Relaxed structures: amorphous Al68Mg18P14 oxide

A learned potential made each cell by melting and quenching, and DFT then relaxed it at 0 K.

A cell of the glass, with its volume free (Al27Mg7O60P5), relaxed in r2SCAN+rVV10:
99
Lattice="10.4667 0 0 0 10.4667 0 0 0 10.4667" pbc="T T T"
O 8.808 0.843 0.198
Al 0.763 3.725 0.156
Mg 2.033 6.492 0.298
O 5.431 8.015 0.332
O 4.054 10.05 0.352
Al 2.315 9.702 0.457
Mg 3.896 4.32 0.769
O 0.459 2.364 1.148
O 0.605 5.251 1.067
O 5.589 5.619 1.111
Al 8.208 8.525 1.127
O 8.417 6.777 1.194
Mg 7.397 5.006 1.269
O 2.011 8.175 1.257
Al 10.042 0.756 1.392
O 6.044 2.646 1.447
Al 5.161 9.269 1.593
O 1.349 0.086 1.721
O 9.696 9.258 1.759
O 3.626 2.55 1.98
O 2.993 5.477 2.042
Al 9.713 5.932 1.954
O 6.913 9.238 2.083
P 4.994 1.972 2.338
Al 0.798 8.756 2.398
O 5.051 0.491 2.47
O 8.805 4.53 2.505
Mg 1.741 2.013 2.628
O 9.499 1.4 3.012
Al 1.578 5.302 3.02
O 0.371 6.784 3.032
O 4.761 8.373 3.072
Al 9.583 3.219 3.349
Mg 4.08 6.548 3.296
O 0.815 3.77 3.5
O 5.421 2.484 3.752
Al 6.292 9.018 3.864
O 5.13 5.037 4.082
O 1.142 8.94 4.152
O 7.139 7.546 4.39
Al 8.526 1.039 4.472
O 1.851 1.26 4.467
O 2.278 6.149 4.5
O 8.434 2.828 4.712
P 5.076 3.69 4.711
O 7.204 10.385 4.658
Al 0.821 7.285 4.857
O 3.609 3.377 5.133
O 9.513 7.508 5.115
Al 0.936 10.386 5.101
P 8.114 7.062 5.449
O 8.055 5.557 5.521
O 9.751 0.36 5.568
O 5.293 8.968 5.633
Al 2.886 1.86 5.711
O 6.041 3.406 5.814
Al 7.798 3.877 6.1
O 3.87 0.468 6.151
Mg 2.661 5.15 6.164
Mg 6.973 9.734 6.535
O 1.107 7.241 6.604
P 4.322 9.54 6.652
O 7.717 7.827 6.805
O 1.35 10.205 6.816
O 0.995 4.67 6.99
O 3.264 8.596 7.127
O 2.15 2.444 7.22
O 9.1 3.361 7.18
Al 9.858 0.104 7.368
O 3.97 4.585 7.538
Al 0.313 3.151 7.655
O 7.082 4.474 7.692
O 8.12 0.219 7.756
Al 0.492 6.082 7.886
Al 1.462 8.513 7.911
O 5.267 9.863 7.884
O 10.052 8.909 8.02
Al 1.878 0.823 8.218
O 0.193 1.429 8.288
Al 5.532 4.834 8.298
O 9.215 6.179 8.387
Al 8.681 7.861 8.392
Al 3.398 3.228 8.62
Al 8.611 4.419 8.66
O 3.501 1.414 8.868
O 1.359 7.062 9.042
O 10.319 4.014 9.194
O 6.071 6.295 9.168
O 1.88 9.812 9.237
Al 4.727 0.28 9.347
Al 7.872 0.102 9.482
O 5.066 3.534 9.525
O 6.301 0.984 9.719
O 7.959 8.782 9.784
O 2.411 3.745 9.983
O 3.806 6.184 10.047
Al 6.495 2.679 10.202
O 7.753 3.869 10.158
P 5.215 6.589 10.41

A cell of the glass, with its volume free (Al26Mg7O61P6), relaxed in r2SCAN+rVV10:
100
Lattice="10.2592 0 0 0 10.2592 0 0 0 10.2592" pbc="T T T"
Al 3.078 4.906 0.049
Mg 5.479 2.586 0.156
P 6.575 6.259 0.234
Al 5.536 9.83 0.292
O 10.031 8.483 0.372
Al 1.056 7.198 0.625
O 2.79 6.635 0.713
O 7.161 9.257 0.733
O 9.859 3.221 0.785
O 7.924 6.829 0.788
O 4.208 3.851 0.926
O 7.204 2.882 1.107
O 4.814 0.999 1.209
O 4.282 8.886 1.197
O 1.818 4.395 1.412
O 5.56 6.253 1.388
Mg 7.742 1.003 1.455
Al 3 0.027 1.667
Al 4.098 7.256 1.725
O 0.06 6.169 1.807
Al 10.13 9.375 1.911
O 9.655 0.779 1.968
O 2.15 1.772 2.021
Al 0.39 2.253 2.083
O 1.581 8.961 2.148
Al 3.21 3.227 2.238
Al 8.733 6.71 2.413
Mg 6.504 4.058 2.565
O 8.858 8.437 2.833
Al 1.002 5.027 2.947
Al 5.198 1.015 2.952
O 6.819 0.425 3.08
O 4.853 2.752 3.171
O 7.666 5.699 3.344
O 3.737 0.093 3.364
O 3.601 6.982 3.374
O 0.391 3.411 3.487
O 7.64 2.92 3.685
Mg 1.925 7.913 3.798
O 2.787 3.988 3.882
Al 7.662 9.365 3.852
O 0.744 6.333 4.147
O 1.108 1.051 4.544
O 6.241 8.647 4.585
O 5.332 5.039 4.686
Al 1.623 2.773 4.77
Al 2.912 0.309 4.901
Al 4.454 3.371 4.858
Al 3.984 6.25 4.936
Al 7.12 5.602 5.041
O 8.786 9.688 5.104
P 7.526 2.802 5.162
O 3.328 1.998 5.333
O 2.148 9.038 5.343
Al 9.928 0.674 5.522
O 6.039 2.431 5.525
O 8.73 2.012 5.756
O 7.783 4.151 5.86
O 2.631 5.9 5.918
Al 0.954 6.147 5.888
P 5.472 8.748 5.911
O 4.629 10.045 5.948
O 4.623 7.503 5.989
O 7.69 6.837 6.085
O 1.095 2.948 6.481
O 10.1 5.188 6.753
Mg 8.776 8.67 6.817
O 3.928 3.836 6.869
Al 1.354 8.976 6.898
O 0.385 7.53 6.958
O 0.175 10.224 7.006
Mg 5.103 1.411 7.093
O 6.39 8.666 7.148
Mg 9.446 3.447 7.16
O 6.947 0.902 7.312
O 5.971 5.341 7.354
Al 2.392 3.009 7.626
Al 6.808 6.947 7.647
O 3.076 1.367 8.011
P 4.917 4.439 7.962
Al 9.841 6.174 8.177
O 2.518 9.133 8.164
O 5.452 3.106 8.515
O 8.465 7.318 8.481
P 7.66 0.912 8.608
O 8.519 2.207 8.764
O 8.48 9.881 8.775
P 3.122 0.058 8.885
O 4.132 5.28 8.936
O 9.313 4.538 9.015
O 4.629 10.074 8.997
O 1.992 3.784 9.173
O 6.108 7.177 9.37
O 0.789 6.149 9.504
O 6.675 1.015 9.789
Al 8.356 8.453 9.943
O 6.902 4.869 10.014
Al 8.288 3.529 10.106
Al 0.554 4.384 10.083
O 2.425 0.251 10.208

A cell of the glass, with its volume free (Al27Mg7O60P5), relaxed in r2SCAN+rVV10:
99
Lattice="10.349 0 0 0 10.349 0 0 0 10.349" pbc="T T T"
Al 3.871 5.789 0.033
O 5.682 5.243 0.143
Al 3.426 8.987 0.189
O 4.392 2.464 0.328
O 7.002 8.015 0.252
Al 6.16 9.5 0.264
O 9.834 9.974 0.353
O 8.601 5.724 0.548
Al 2.857 3.312 0.691
O 8.879 1.849 0.76
Al 6.904 6.438 0.782
O 3.128 7.253 0.763
Al 1.436 6.971 1.029
O 2.307 10.047 1.016
O 4.775 9.06 1.44
O 6.694 0.326 1.524
Mg 0.397 2.483 1.527
O 3.761 4.755 1.574
Al 0.723 9.857 1.611
O 6.359 3.206 1.707
Mg 5.14 1.522 1.862
O 1.133 5.49 1.901
Al 9.771 5.331 1.979
O 0.546 8.145 2.016
O 9.454 3.696 2.26
O 2.317 2.76 2.39
Al 5.35 4.657 2.386
Al 7.956 2.846 2.505
O 6.569 5.973 2.486
O 0.535 0.928 2.782
Al 7.525 10.129 2.974
Al 4.685 9.394 3.142
Mg 2.521 4.613 3.231
O 4.078 0.722 3.26
O 9.162 6.402 3.251
Al 2.355 1.21 3.411
O 9.114 9.44 3.424
O 8.118 1.378 3.499
Al 10.078 7.922 3.61
O 7.539 3.947 3.934
O 4.566 4.537 3.94
O 6.286 9.333 3.907
Al 7.638 5.761 3.954
O 1.871 9.794 4.067
Al 9.711 0.797 4.207
O 3.809 8.243 4.181
O 1.422 7.413 4.403
O 1.484 4.577 4.846
P 2.416 8.55 4.764
O 2.192 1.86 5.135
O 9.899 2.416 5.066
O 7.052 6.64 5.339
Al 8.367 3.31 5.414
O 9.622 7.762 5.456
Al 4.901 4.473 5.609
Mg 6.374 8.464 5.645
Al 1.044 3.155 5.684
Mg 0.466 5.971 5.695
O 9.858 10.291 5.843
O 9.02 4.917 5.879
O 4.513 2.869 6.239
O 2.485 8.751 6.276
Al 3.389 1.521 6.375
O 7.591 1.991 6.401
O 6.549 4.262 6.367
P 9.425 8.921 6.426
O 4.265 5.76 6.581
O 7.928 9.138 6.74
O 4.54 0.282 6.761
Al 7.639 5.675 6.794
Al 6.111 2.666 7.016
O 4.976 8.092 7.035
O 1.306 6.264 7.403
Mg 8.285 0.633 7.526
O 1.03 3.455 7.488
P 4.952 6.653 7.613
Al 3.746 9.291 7.593
O 10.179 8.695 7.72
O 6.381 6.301 7.916
O 2.573 1.35 7.957
O 8.705 5.757 8.314
Al 1.208 7.754 8.354
Al 1.121 2.08 8.646
O 5.783 2.488 8.678
Al 1.25 5.043 8.685
O 9.811 1.269 8.781
O 2.549 8.809 8.839
O 4.149 6.702 8.876
Mg 4.241 1.33 9.061
O 7.715 0.239 9.433
O 4.758 9.816 9.445
P 8.805 4.877 9.529
O 7.732 3.814 9.585
O 10.203 4.308 9.658
O 2.695 4.61 9.68
O 0.825 6.77 9.767
P 9.019 0.746 10.076
Al 6.028 3.441 10.158
O 1.522 2.36 10.306

A cell of the glass, with its volume free (Al26Mg7O61P6), relaxed in r2SCAN+rVV10:
100
Lattice="10.4788 0 0 0 10.4788 0 0 0 10.4788" pbc="T T T"
Al 8.955 1.398 0.069
Al 4.171 3.338 0.238
O 2.656 2.306 0.269
O 6.78 5.792 0.265
Al 4.617 8.724 0.267
Mg 0.001 6.609 0.481
O 4.515 10.45 0.498
O 3.859 4.873 1.108
O 1.416 5.52 1.192
O 10.034 0.355 1.318
P 0.573 9.666 1.286
O 5.186 2.537 1.401
O 5.071 7.608 1.509
O 8.184 2.142 1.583
O 10.44 8.36 1.826
Mg 1.884 1.761 1.933
Al 6.42 6.374 1.932
P 2.688 5.333 2.011
O 1.76 10.154 2.132
Mg 4.722 0.856 2.34
Al 6.656 2.828 2.252
O 6.555 4.57 2.699
O 7.861 7.068 2.73
O 0.279 2.166 2.826
O 3.105 6.575 2.772
Al 9.157 1.339 2.867
O 2.399 4.128 2.983
Al 4.391 7.943 3.239
O 5.253 9.595 3.167
O 8.381 10.336 3.321
Mg 9.15 8.536 3.377
O 3.125 1.531 3.491
O 6.276 1.61 3.521
O 5.582 6.681 3.789
Al 6.685 10.27 3.965
Al 0.019 3.248 4.109
O 9.918 4.878 4.099
Mg 2.298 10.3 4.089
Al 5.731 4.955 4.213
Al 3.032 3.109 4.339
O 8.982 2.383 4.49
Al 7.375 6.975 4.458
O 3.232 8.602 4.452
O 1.184 6.56 4.584
O 4.626 3.759 4.681
O 7.417 8.661 4.869
O 0.634 9.197 4.931
P 10.328 6.007 5.011
O 9.228 7.045 5.006
O 1.393 3.252 5.244
Al 1.909 7.96 5.343
Mg 5.614 2.044 5.422
O 6.953 5.482 5.45
O 6.433 0.275 5.688
O 1.834 0.538 6.103
O 3.761 2.031 6.241
Al 8.566 2.102 6.176
O 9.092 0.377 6.299
Al 7.656 9.677 6.284
Al 0.23 10.16 6.342
O 0.084 5.496 6.488
O 6.987 2.602 6.793
Al 0.876 3.729 6.891
O 5.446 7.324 6.926
P 2.728 1.33 7.074
O 2.549 4.995 7.068
Al 6.31 5.836 7.052
O 2.037 7.633 7.089
O 9.689 3.064 7.168
O 5.056 4.581 7.46
O 1.767 2.335 7.78
Al 1.21 6.147 7.837
O 7.967 8.866 7.766
O 0.471 9.58 7.923
P 3.721 4.931 8.091
O 3.299 0.489 8.203
O 7.5 5.783 8.347
Al 4.608 7.759 8.338
Al 6.589 2.187 8.452
O 6.073 0.451 8.563
O 0.706 4.425 8.631
O 3.822 6.251 8.821
Al 1.703 8.632 8.778
Al 9.483 3.549 8.964
Mg 9.537 8.857 9.059
Al 7.06 9.583 9.074
O 3.218 3.98 9.172
O 0.708 7.161 9.172
O 8.048 2.512 9.339
O 5.109 2.519 9.357
O 3.39 8.613 9.356
Al 4.553 0.828 9.452
Al 1.592 3.026 9.529
O 5.841 8.395 9.499
P 7.948 6.015 9.799
O 8.391 10.294 9.944
O 10.442 2.387 9.975
O 9.083 4.981 10.046
O 8.639 7.351 10.083
O 0.969 9.438 10.322

A cell of the glass, with its volume free (Al27Mg7O60P5), relaxed in r2SCAN+rVV10:
99
Lattice="10.5126 0 0 0 10.5126 0 0 0 10.5126" pbc="T T T"
Al -0.001 0.534 0.053
Al 5.885 2.159 0.135
O 1.783 0.543 0.327
O 3.049 8.537 0.254
O 2.036 3.17 0.553
Al 7.345 10.172 0.581
O 7.613 2.626 0.684
O 3.64 6.168 0.68
O 0.106 9.151 0.746
O 5.973 0.595 1.019
Mg 3.823 4.108 0.98
O 6.89 6.341 0.96
Al 1.841 9.412 1.095
O 4.225 2.154 1.545
Al 2.525 1.555 1.597
O 10.146 0.768 1.917
O 1.444 7.119 2.123
Al 9.682 9.591 2.15
O 9.086 6.662 2.182
O 7.927 9.543 2.196
Al 7.955 3.12 2.303
P 7.607 6.282 2.299
Al 3.01 6.465 2.348
O 2.689 10.139 2.459
Al 5.328 1.134 2.643
O 3.506 4.89 2.856
O 7.534 4.85 2.874
O 1.801 2.255 3.067
O 9.505 3.212 3.108
Al 0.069 6.916 3.121
Al 0.105 1.874 3.206
O 6.736 2.172 3.177
O 5.389 9.89 3.189
O 6.914 7.214 3.311
O 3.832 7.545 3.46
O 10.286 8.666 3.564
Al 6.835 8.987 3.568
Al 3.746 9.303 3.586
Mg 3.326 3.301 3.968
O 4.422 1.645 4.123
O 0.135 5.744 4.429
O 10.176 0.819 4.573
Mg 9.017 4.531 4.649
Mg 4.339 6.022 4.688
Al 6.385 2.643 4.869
O 5.25 4.078 4.938
O 8.15 9.449 4.935
Al 9.947 9.678 4.935
O 3.405 9.884 5.219
O 8.046 2.996 5.418
O 6.009 8.675 5.4
O 2.927 4.837 5.627
Al 4.325 0.866 5.733
Al 1.117 5.031 5.726
O 0.686 3.312 5.929
O 6.089 1.252 5.975
Mg 9.702 1.953 6.056
P 7.326 8.774 6.127
O 3.85 7.276 6.433
O 7.968 7.456 6.4
O 3.496 2.335 6.498
O 10.481 9.278 6.529
Al 4.505 3.87 6.561
O 8.816 4.982 6.69
Al 3.708 8.977 6.721
O 1.121 0.896 6.963
Al 1.826 2.498 7.018
Al 7.935 3.49 7.212
O 1.252 5.938 7.184
O 6.124 3.534 7.258
Al 3.016 6.072 7.392
O 7.413 9.682 7.374
O 4.654 10.326 7.362
P 0.915 9.998 7.522
Al 6.234 0.585 7.622
O 8.775 1.946 7.726
Al 8.357 6.301 7.714
O 2.191 9.216 7.66
O 4.25 4.941 7.947
O 1.719 3.113 8.621
O 6.812 6.144 8.608
O 9.392 7.256 8.723
Al 6.035 4.476 8.788
O 0.158 10.1 8.835
Mg 0.552 6.371 8.938
O 7.814 3.875 8.986
O 2.564 6.825 9.049
Mg 8.905 9.122 9
O 6.509 1.4 9.129
Al 8.351 2.212 9.506
O 4.905 7.54 9.56
P 0.995 3.395 9.946
O 0.443 4.781 10.002
Al 6.586 7.213 9.964
O 10.342 2.344 10.087
P 3.543 7.277 10.124
O 7.288 8.763 10.084
O 8.717 0.397 10.193
O 5.258 3.758 10.212

A cell of the glass, with its volume free (Al26Mg7O61P6), relaxed in r2SCAN+rVV10:
100
Lattice="10.3462 0 0 0 10.3462 0 0 0 10.3462" pbc="T T T"
P 4.288 6.859 0.101
O 5.837 1.238 0.291
O 3.036 6.025 0.315
Al 3.558 9.818 0.334
O 8.034 5.05 0.506
O 2.72 1.008 0.64
O 2.434 3.542 0.841
O 9.628 2.57 0.904
O 5.255 4.298 0.961
O 2.184 8.907 1.231
O 8.407 7.645 1.324
Al 1.605 5.14 1.363
O 5.07 7.195 1.38
O 7.655 10.081 1.453
Al 6.849 4.444 1.696
O 4.7 9.891 1.793
Al 3.855 3.84 1.884
O 1.059 6.819 2.042
Al 5.625 1.215 2.14
O 6.911 2.766 2.167
Mg 9.233 6.015 2.198
P 7.963 8.801 2.238
O 0.615 0.961 2.339
O 0.139 4.5 2.359
P 1.911 8.02 2.406
Al 2.488 1.384 2.519
O 4.143 2.229 2.509
Al 10.323 2.723 2.616
Al 5.016 8.421 2.739
O 2.913 4.994 2.816
O 7.468 5.403 3.039
O 6.763 8.337 3.042
O 3.262 7.801 3.169
O 9.058 9.141 3.22
Al 0.113 10.115 3.514
O 1.594 2.791 3.596
O 1.223 8.747 3.59
O 6.386 0.984 3.844
Al 7.301 2.48 3.826
O 9.079 2.336 3.919
O 2.765 0.459 4.03
Al 2.02 4.443 4.222
O 4.857 8.905 4.548
Al 3.079 9.175 4.58
Al 7.267 5.276 4.777
O 0.949 5.643 4.918
O 6.652 3.63 4.996
O 0.048 0.23 5.196
Mg 2.122 1.945 5.352
O 8.904 5.275 5.397
Al 9.541 1.723 5.536
O 6.262 6.386 5.644
Mg 6.519 0.452 5.706
O 2.909 3.956 5.67
Al 5.771 8.048 5.757
P 10.159 5.979 5.9
O 9.993 7.466 5.975
O 2.541 8.753 6.146
O 0.418 2.666 6.278
O 7.066 9.082 6.347
Mg 0.616 9.098 6.396
O 8.08 1.583 6.485
Mg 5.615 3.32 6.627
O 5.103 1.315 6.85
O 2.625 1.151 6.995
Al 3.059 4.912 7.175
O 4.827 7.763 7.229
O 0.144 5.379 7.301
O 4.77 4.878 7.365
Al 5.771 6.283 7.665
P 3.889 1.093 7.781
O 2.506 6.542 7.845
Al 3.183 8.275 7.784
Al 7.8 8.479 7.819
Al 0.538 3.255 7.884
O 9.503 9.129 7.952
Al 8.035 2.323 8.106
O 7.457 6.758 8.067
O 6.589 3.168 8.297
O 2.011 4.1 8.392
O 1.551 9.14 8.401
O 9.275 3.482 8.62
O 3.968 10.159 8.621
O 3.874 2.277 8.827
Al 1.102 5.919 8.779
O 0.861 1.896 9.133
P 0.214 8.846 9.08
O 8.36 1.091 9.35
O 0.171 7.374 9.426
O 7.075 8.943 9.367
O 5.371 6.291 9.517
Mg 5.497 2.981 9.805
O 3.817 8.19 9.782
Al 2.382 2.399 9.868
Mg 7.324 6.932 10.064
Al 7.101 0.13 10.161
Al 9.958 1.178 10.19
O 0.483 5.083 10.234
Al 9.394 4.073 10.303
O 10.269 9.771 10.255
